Relaxed structures from a DFT study of the reaction Cl* + H* → HCl(g) (recombinative desorption) at neighbouring atoms of two dimers in one row (Si-Cl and Si-H) on otherwise H-covered Si(001)-2×1, strained by −3.0% in its plane

They can include metastable forms and reference structures, such as a clean host or a free molecule. Learned potentials proposed many of the starting structures, and made any amorphous part.

A slab (ClH47Si112), relaxed in r2SCAN+rVV10 with the first 64 atoms held:
160
Lattice="14.9135 0 0 0 14.9135 0 0 0 25" pbc="T T F"
H 1.864 0.753 6
H 5.593 0.753 6
H 9.321 0.753 6
H 13.049 0.753 6
H 1.864 2.975 6
H 5.593 2.975 6
H 9.321 2.975 6
H 13.049 2.975 6
H 1.864 4.482 6
H 5.593 4.482 6
H 9.321 4.482 6
H 13.049 4.482 6
H 1.864 6.704 6
H 5.593 6.704 6
H 9.321 6.704 6
H 13.049 6.704 6
H 1.864 8.21 6
H 5.593 8.21 6
H 9.321 8.21 6
H 13.049 8.21 6
H 1.864 10.432 6
H 5.593 10.432 6
H 9.321 10.432 6
H 13.049 10.432 6
H 1.864 11.938 6
H 5.593 11.938 6
H 9.321 11.938 6
H 13.049 11.938 6
H 1.864 14.16 6
H 5.593 14.16 6
H 9.321 14.16 6
H 13.049 14.16 6
Si 1.864 1.864 6.993
Si 5.593 1.864 6.993
Si 9.321 1.864 6.993
Si 13.049 1.864 6.993
Si 1.864 5.593 6.993
Si 5.593 5.593 6.993
Si 9.321 5.593 6.993
Si 13.049 5.593 6.993
Si 1.864 9.321 6.993
Si 5.593 9.321 6.993
Si 9.321 9.321 6.993
Si 13.049 9.321 6.993
Si 1.864 13.049 6.993
Si 5.593 13.049 6.993
Si 9.321 13.049 6.993
Si 13.049 13.049 6.993
Si 0 1.864 8.38
Si 3.728 1.864 8.38
Si 7.457 1.864 8.38
Si 11.185 1.864 8.38
Si 0 5.593 8.38
Si 3.728 5.593 8.38
Si 7.457 5.593 8.38
Si 11.185 5.593 8.38
Si 0 9.321 8.38
Si 3.728 9.321 8.38
Si 7.457 9.321 8.38
Si 11.185 9.321 8.38
Si 0 13.049 8.38
Si 3.728 13.049 8.38
Si 7.457 13.049 8.38
Si 11.185 13.049 8.38
Si 3.761 0 9.768
Si 7.425 0 9.768
Si 11.217 0 9.768
Si 14.882 0 9.768
Si 3.759 3.728 9.766
Si 7.425 3.729 9.768
Si 11.217 3.728 9.768
Si 14.882 3.728 9.768
Si 3.759 7.457 9.767
Si 7.425 7.457 9.767
Si 11.219 7.457 9.767
Si 14.883 7.457 9.768
Si 3.758 11.186 9.767
Si 7.425 11.185 9.768
Si 11.217 11.185 9.768
Si 14.882 11.185 9.768
Si 1.864 0 11.082
Si 9.321 0 11.083
Si 1.864 3.729 11.083
Si 9.321 3.728 11.082
Si 1.865 7.457 11.083
Si 9.322 7.457 11.08
Si 1.864 11.185 11.083
Si 9.321 11.186 11.082
Si 5.593 0 11.23
Si 13.049 0 11.23
Si 5.59 3.726 11.227
Si 13.05 3.728 11.229
Si 5.592 7.457 11.227
Si 13.051 7.457 11.23
Si 5.59 11.187 11.227
Si 13.05 11.186 11.229
Si 1.864 1.864 12.436
Si 9.32 1.864 12.437
Si 1.866 5.593 12.437
Si 9.326 5.595 12.435
Si 1.866 9.321 12.437
Si 9.326 9.319 12.435
Si 1.864 13.049 12.436
Si 9.321 13.049 12.437
Si 5.586 5.591 12.648
Si 5.586 9.322 12.648
Si 5.592 1.865 12.654
Si 13.049 1.864 12.654
Si 13.053 5.592 12.652
Si 13.053 9.322 12.652
Si 5.592 13.049 12.654
Si 13.05 13.049 12.654
Si 0.09 1.864 13.94
Si 3.638 1.864 13.94
Si 7.546 1.867 13.942
Si 11.095 1.865 13.941
Si 0.092 5.593 13.94
Si 3.638 5.593 13.943
Si 7.541 5.58 13.928
Si 11.101 5.591 13.94
Si 0.092 9.321 13.94
Si 3.638 9.32 13.943
Si 7.541 9.333 13.928
Si 11.101 9.323 13.94
Si 0.09 13.049 13.94
Si 3.639 13.049 13.94
Si 7.546 13.047 13.941
Si 11.096 13.049 13.941
Si 0.667 0 15.204
Si 3.062 0 15.205
Si 8.122 0 15.205
Si 10.518 0 15.205
Si 0.667 3.728 15.205
Si 3.063 3.728 15.206
Si 8.124 3.729 15.21
Si 10.519 3.729 15.207
Si 0.669 7.457 15.204
Si 3.064 7.457 15.21
Si 8.132 7.457 15.16
Si 10.528 7.457 15.202
Si 0.668 11.185 15.205
Si 3.063 11.185 15.206
Si 8.124 11.185 15.21
Si 10.519 11.185 15.207
H 0.087 0 16.58
H 3.641 0.001 16.58
H 7.544 -0.001 16.58
H 11.097 0.001 16.58
H 0.086 3.728 16.579
H 3.642 3.728 16.581
H 7.54 3.733 16.582
H 11.1 3.73 16.581
H 0.087 7.456 16.578
H 3.64 7.457 16.585
H 11.067 7.458 16.592
H 0.088 11.184 16.58
H 3.643 11.186 16.581
H 7.54 11.181 16.582
H 11.099 11.184 16.581
Cl 7.308 7.456 17.074

A slab (H46Si112), relaxed in r2SCAN+rVV10 with the first 64 atoms held:
158
Lattice="14.9135 0 0 0 14.9135 0 0 0 25" pbc="T T F"
H 1.864 0.753 6
H 5.593 0.753 6
H 9.321 0.753 6
H 13.049 0.753 6
H 1.864 2.975 6
H 5.593 2.975 6
H 9.321 2.975 6
H 13.049 2.975 6
H 1.864 4.482 6
H 5.593 4.482 6
H 9.321 4.482 6
H 13.049 4.482 6
H 1.864 6.704 6
H 5.593 6.704 6
H 9.321 6.704 6
H 13.049 6.704 6
H 1.864 8.21 6
H 5.593 8.21 6
H 9.321 8.21 6
H 13.049 8.21 6
H 1.864 10.432 6
H 5.593 10.432 6
H 9.321 10.432 6
H 13.049 10.432 6
H 1.864 11.938 6
H 5.593 11.938 6
H 9.321 11.938 6
H 13.049 11.938 6
H 1.864 14.16 6
H 5.593 14.16 6
H 9.321 14.16 6
H 13.049 14.16 6
Si 1.864 1.864 6.993
Si 5.593 1.864 6.993
Si 9.321 1.864 6.993
Si 13.049 1.864 6.993
Si 1.864 5.593 6.993
Si 5.593 5.593 6.993
Si 9.321 5.593 6.993
Si 13.049 5.593 6.993
Si 1.864 9.321 6.993
Si 5.593 9.321 6.993
Si 9.321 9.321 6.993
Si 13.049 9.321 6.993
Si 1.864 13.049 6.993
Si 5.593 13.049 6.993
Si 9.321 13.049 6.993
Si 13.049 13.049 6.993
Si 0 1.864 8.38
Si 3.728 1.864 8.38
Si 7.457 1.864 8.38
Si 11.185 1.864 8.38
Si 0 5.593 8.38
Si 3.728 5.593 8.38
Si 7.457 5.593 8.38
Si 11.185 5.593 8.38
Si 0 9.321 8.38
Si 3.728 9.321 8.38
Si 7.457 9.321 8.38
Si 11.185 9.321 8.38
Si 0 13.049 8.38
Si 3.728 13.049 8.38
Si 7.457 13.049 8.38
Si 11.185 13.049 8.38
Si 3.766 0 9.771
Si 7.425 0 9.768
Si 11.219 0.001 9.766
Si 14.881 0 9.769
Si 3.755 3.727 9.76
Si 7.426 3.727 9.762
Si 11.231 3.726 9.758
Si 14.888 3.727 9.764
Si 3.764 7.462 9.768
Si 7.431 7.459 9.768
Si 11.223 7.46 9.767
Si 14.885 7.458 9.767
Si 3.75 11.188 9.765
Si 7.418 11.181 9.775
Si 11.19 11.174 9.789
Si 14.873 11.187 9.766
Si 1.866 0 11.081
Si 1.867 3.729 11.082
Si 9.332 3.691 11.058
Si 1.867 7.461 11.082
Si 9.328 7.457 11.084
Si 1.855 11.192 11.08
Si 9.289 11.152 11.13
Si 9.323 14.892 11.076
Si 5.586 3.722 11.211
Si 13.059 3.723 11.222
Si 5.601 7.48 11.229
Si 13.054 7.468 11.23
Si 5.577 11.209 11.226
Si 13.043 11.196 11.228
Si 5.599 14.912 11.238
Si 13.048 14.909 11.232
Si 9.324 1.846 12.431
Si 1.867 1.864 12.434
Si 1.872 5.595 12.433
Si 9.36 5.566 12.388
Si 1.861 9.327 12.432
Si 9.304 13.042 12.445
Si 1.863 13.053 12.439
Si 9.308 9.261 12.529
Si 5.567 5.595 12.612
Si 13.075 5.591 12.634
Si 5.595 1.873 12.651
Si 13.052 1.863 12.651
Si 13.054 9.338 12.652
Si 5.587 9.351 12.652
Si 5.618 13.057 12.675
Si 13.032 13.051 12.665
Si 7.536 5.58 13.848
Si 0.092 1.865 13.938
Si 3.642 1.865 13.938
Si 7.55 1.893 13.937
Si 11.098 1.856 13.937
Si 0.101 5.595 13.938
Si 3.643 5.596 13.941
Si 11.124 5.584 13.91
Si 0.092 9.329 13.941
Si 3.633 9.337 13.937
Si 11.073 13.032 13.949
Si 0.083 13.053 13.938
Si 3.645 13.053 13.936
Si 11.129 9.386 13.976
Si 7.459 9.574 14.049
Si 7.567 13.013 13.975
Si 8.265 7.569 14.717
Si 0.668 0.001 15.203
Si 3.063 0.001 15.203
Si 8.107 0.013 15.191
Si 0.671 3.73 15.202
Si 3.067 3.729 15.202
Si 10.539 3.737 15.191
Si 8.148 3.771 15.19
Si 0.674 7.463 15.2
Si 3.07 7.467 15.199
Si 10.589 7.47 15.156
Si 0.665 11.194 15.207
Si 3.06 11.197 15.209
Si 10.421 11.209 15.244
Si 10.504 14.911 15.201
Si 8.003 11.29 15.518
H 0.089 0.006 16.579
H 3.641 0.005 16.578
H 7.54 0.029 16.573
H 11.087 0.006 16.575
H 0.092 3.734 16.577
H 3.646 3.732 16.577
H 7.55 3.81 16.556
H 11.11 3.752 16.569
H 10.946 7.403 16.601
H 0.098 7.456 16.576
H 3.648 7.465 16.574
H 0.082 11.188 16.58
H 3.641 11.188 16.583
H 11.12 11.212 16.564

A slab (H46Si112), relaxed in r2SCAN+rVV10 with the first 64 atoms held:
158
Lattice="14.9135 0 0 0 14.9135 0 0 0 25" pbc="T T F"
H 1.864 0.753 6
H 5.593 0.753 6
H 9.321 0.753 6
H 13.049 0.753 6
H 1.864 2.975 6
H 5.593 2.975 6
H 9.321 2.975 6
H 13.049 2.975 6
H 1.864 4.482 6
H 5.593 4.482 6
H 9.321 4.482 6
H 13.049 4.482 6
H 1.864 6.704 6
H 5.593 6.704 6
H 9.321 6.704 6
H 13.049 6.704 6
H 1.864 8.21 6
H 5.593 8.21 6
H 9.321 8.21 6
H 13.049 8.21 6
H 1.864 10.432 6
H 5.593 10.432 6
H 9.321 10.432 6
H 13.049 10.432 6
H 1.864 11.938 6
H 5.593 11.938 6
H 9.321 11.938 6
H 13.049 11.938 6
H 1.864 14.16 6
H 5.593 14.16 6
H 9.321 14.16 6
H 13.049 14.16 6
Si 1.864 1.864 6.993
Si 5.593 1.864 6.993
Si 9.321 1.864 6.993
Si 13.049 1.864 6.993
Si 1.864 5.593 6.993
Si 5.593 5.593 6.993
Si 9.321 5.593 6.993
Si 13.049 5.593 6.993
Si 1.864 9.321 6.993
Si 5.593 9.321 6.993
Si 9.321 9.321 6.993
Si 13.049 9.321 6.993
Si 1.864 13.049 6.993
Si 5.593 13.049 6.993
Si 9.321 13.049 6.993
Si 13.049 13.049 6.993
Si 0 1.864 8.38
Si 3.728 1.864 8.38
Si 7.457 1.864 8.38
Si 11.185 1.864 8.38
Si 0 5.593 8.38
Si 3.728 5.593 8.38
Si 7.457 5.593 8.38
Si 11.185 5.593 8.38
Si 0 9.321 8.38
Si 3.728 9.321 8.38
Si 7.457 9.321 8.38
Si 11.185 9.321 8.38
Si 0 13.049 8.38
Si 3.728 13.049 8.38
Si 7.457 13.049 8.38
Si 11.185 13.049 8.38
Si 3.755 0.001 9.76
Si 7.426 0.001 9.762
Si 11.231 0.002 9.758
Si 14.888 0.001 9.764
Si 3.765 3.728 9.771
Si 7.425 3.728 9.768
Si 11.219 3.727 9.766
Si 14.881 3.729 9.769
Si 3.75 7.454 9.765
Si 7.418 7.461 9.776
Si 11.19 7.468 9.789
Si 14.873 7.455 9.766
Si 3.765 11.18 9.768
Si 7.431 11.183 9.768
Si 11.223 11.181 9.767
Si 14.885 11.184 9.767
Si 1.867 0 11.083
Si 9.333 0.038 11.057
Si 1.865 3.728 11.081
Si 9.323 3.75 11.076
Si 1.855 7.45 11.08
Si 9.289 7.491 11.131
Si 1.868 11.181 11.082
Si 9.328 11.186 11.083
Si 5.586 0.006 11.211
Si 13.059 0.005 11.222
Si 5.598 3.729 11.238
Si 13.048 3.732 11.231
Si 5.577 7.433 11.226
Si 13.042 7.445 11.227
Si 5.602 11.162 11.23
Si 13.054 11.174 11.23
Si 1.866 1.864 12.435
Si 9.324 1.883 12.431
Si 1.863 5.589 12.439
Si 9.303 5.6 12.445
Si 1.861 9.315 12.432
Si 1.873 13.046 12.433
Si 9.361 13.077 12.387
Si 9.308 9.382 12.53
Si 5.567 13.047 12.612
Si 13.075 13.05 12.634
Si 5.596 1.855 12.651
Si 13.052 1.864 12.651
Si 5.617 5.584 12.675
Si 13.031 5.591 12.665
Si 5.587 9.29 12.653
Si 13.054 9.304 12.652
Si 7.537 13.06 13.847
Si 7.55 1.833 13.937
Si 0.092 1.863 13.938
Si 3.642 1.863 13.938
Si 11.098 1.872 13.936
Si 0.083 5.589 13.938
Si 3.645 5.589 13.937
Si 11.072 5.609 13.949
Si 0.092 9.312 13.941
Si 3.633 9.305 13.937
Si 0.101 13.046 13.938
Si 3.643 13.046 13.942
Si 11.125 13.058 13.909
Si 7.566 5.627 13.975
Si 11.129 9.257 13.976
Si 7.46 9.066 14.05
Si 8.267 11.071 14.716
Si 3.067 0 15.202
Si 0.668 3.727 15.203
Si 3.063 3.728 15.203
Si 8.106 3.713 15.192
Si 10.503 3.731 15.201
Si 0.665 7.448 15.207
Si 3.06 7.445 15.21
Si 10.421 7.434 15.244
Si 0.674 11.179 15.199
Si 3.071 11.175 15.199
Si 10.589 11.172 15.157
Si 0.671 14.912 15.202
Si 8.149 14.868 15.191
Si 10.539 14.905 15.19
Si 8.003 7.35 15.518
H 0.089 3.721 16.579
H 3.641 3.724 16.579
H 7.539 3.697 16.573
H 11.086 3.723 16.575
H 11.12 7.431 16.564
H 0.082 7.453 16.58
H 3.641 7.455 16.583
H 0.098 11.185 16.576
H 3.647 11.177 16.575
H 10.945 11.24 16.602
H 7.55 14.829 16.556
H 0.092 14.906 16.577
H 3.646 14.911 16.578
H 11.11 14.891 16.569
